Relaxed structures: P63/mmc NiSb(10-10) on Fm-3m NaCl(100)

3 cells of NiSb(10-10) on 4 of NaCl(100), with [1-210] along [011]; the film is strained by +2.6% and +0.3% in the plane and −1.2% along its normal. The learned potential PET-MAD placed the film on the substrate, for up to three pairs of terminations. DFT then relaxed up to 6 Å on each side of the interface, with the rest of the substrate held and the rest of the film rigid, and the same atoms of each slab alone.

The interface (28 Cl, 28 Na, 24 Ni and 24 Sb atoms), relaxed in r2SCAN+rVV10:
104
Lattice="3.9255 0 0 0 15.7018 0 0 0 46.08" pbc="T T F"
Cl 1.966 1.96 7.065
Cl 1.966 5.886 7.065
Cl 1.966 9.811 7.065
Cl 1.966 13.737 7.065
Na 0.003 -0.001 7.171
Na 0.003 3.925 7.171
Na 0.003 7.85 7.171
Na 0.003 11.775 7.171
Cl 0.003 -0.001 9.91
Na 1.974 1.968 9.879
Cl 0.003 3.925 9.91
Na 1.974 5.893 9.879
Cl 0.003 7.85 9.91
Na 1.974 9.819 9.879
Cl 0.003 11.776 9.91
Na 1.974 13.744 9.879
Na 0 0 12.677
Cl 1.963 1.963 12.677
Na 0 3.925 12.677
Cl 1.963 5.888 12.677
Na 0 7.851 12.677
Cl 1.963 9.814 12.677
Na 0 11.776 12.677
Cl 1.963 13.739 12.677
Cl 0 0 15.453
Na 1.963 1.963 15.453
Cl 0 3.925 15.453
Na 1.963 5.888 15.453
Cl 0 7.851 15.453
Na 1.963 9.814 15.453
Cl 0 11.776 15.453
Na 1.963 13.739 15.453
Na 0 0 18.229
Cl 1.963 1.963 18.229
Na 0 3.925 18.229
Cl 1.963 5.888 18.229
Na 0 7.851 18.229
Cl 1.963 9.814 18.229
Na 0 11.776 18.229
Cl 1.963 13.739 18.229
Na 1.952 1.953 21.023
Cl 3.916 3.921 20.991
Na 1.952 5.884 21.031
Cl 3.914 7.846 20.994
Na 1.948 9.813 21.021
Cl 3.911 11.769 20.995
Na 1.947 13.733 21.002
Cl 3.913 15.7 20.995
Na 3.903 0.004 23.746
Na 3.906 3.933 23.707
Na 3.908 7.825 23.717
Na 3.903 11.762 23.748
Cl 1.941 1.946 23.824
Cl 1.944 5.881 23.842
Cl 1.941 9.819 23.818
Cl 1.936 13.731 23.765
Sb 3.8 3.365 26.984
Sb 3.8 8.586 26.981
Sb 3.801 13.83 26.964
Ni 1.837 2.09 28.122
Ni 1.837 4.624 28.124
Ni 1.837 7.33 28.124
Ni 1.837 9.863 28.121
Ni 1.838 12.56 28.117
Ni 1.838 15.094 28.116
Sb 3.8 0.742 28.998
Sb 3.8 5.976 28.993
Sb 3.8 11.211 28.999
Sb 1.834 3.358 30.311
Sb 1.834 8.595 30.311
Sb 1.834 13.827 30.307
Ni 3.797 2.042 31.355
Ni 3.796 4.679 31.357
Ni 3.797 7.273 31.357
Ni 3.796 9.91 31.356
Ni 3.796 12.508 31.36
Ni 3.796 15.146 31.36
Sb 1.834 0.742 32.465
Sb 1.834 5.976 32.465
Sb 1.834 11.21 32.465
Sb 3.797 3.359 33.598
Sb 3.797 8.593 33.598
Sb 3.797 13.827 33.598
Ni 1.833 2.062 34.698
Ni 1.834 4.656 34.699
Ni 1.833 7.296 34.698
Ni 1.834 9.89 34.699
Ni 1.833 12.53 34.698
Ni 1.834 15.124 34.699
Sb 3.796 0.742 35.739
Sb 3.796 5.976 35.739
Sb 3.796 11.21 35.739
Sb 1.833 3.358 37.04
Sb 1.833 8.592 37.04
Sb 1.833 13.826 37.04
Ni 3.796 2.007 37.922
Ni 3.796 4.708 37.92
Ni 3.796 7.241 37.922
Ni 3.796 9.942 37.92
Ni 3.796 12.475 37.922
Ni 3.796 15.176 37.92
Sb 1.835 0.74 39.059
Sb 1.835 5.974 39.059
Sb 1.835 11.208 39.059

The strained slab of P63/mmc NiSb(10-10) alone (24 Ni and 24 Sb atoms), relaxed in r2SCAN+rVV10:
48
Lattice="3.9255 0 0 0 15.7018 0 0 0 25.6" pbc="T T F"
Sb 3.794 3.358 6.738
Sb 3.794 8.592 6.737
Sb 3.794 13.826 6.737
Ni 1.83 2.093 7.893
Ni 1.831 4.624 7.893
Ni 1.831 7.326 7.893
Ni 1.831 9.858 7.893
Ni 1.831 12.56 7.893
Ni 1.831 15.092 7.893
Sb 3.793 0.741 8.771
Sb 3.794 5.975 8.771
Sb 3.793 11.209 8.771
Sb 1.831 3.358 10.081
Sb 1.831 8.592 10.081
Sb 1.831 13.826 10.081
Ni 3.794 2.04 11.129
Ni 3.794 4.677 11.13
Ni 3.794 7.274 11.129
Ni 3.794 9.911 11.13
Ni 3.794 12.508 11.129
Ni 3.794 15.145 11.13
Sb 1.831 0.741 12.233
Sb 1.831 5.975 12.233
Sb 1.831 11.209 12.233
Sb 3.794 3.358 13.366
Sb 3.794 8.592 13.366
Sb 3.794 13.826 13.366
Ni 1.83 2.061 14.466
Ni 1.832 4.655 14.467
Ni 1.83 7.295 14.466
Ni 1.832 9.889 14.467
Ni 1.83 12.529 14.466
Ni 1.832 15.123 14.467
Sb 3.794 0.741 15.507
Sb 3.794 5.975 15.507
Sb 3.794 11.209 15.507
Sb 1.83 3.357 16.808
Sb 1.83 8.591 16.808
Sb 1.83 13.825 16.808
Ni 3.794 2.006 17.69
Ni 3.793 4.707 17.688
Ni 3.794 7.24 17.69
Ni 3.793 9.941 17.688
Ni 3.794 12.474 17.69
Ni 3.793 15.175 17.688
Sb 1.832 0.739 18.827
Sb 1.832 5.973 18.827
Sb 1.832 11.207 18.827
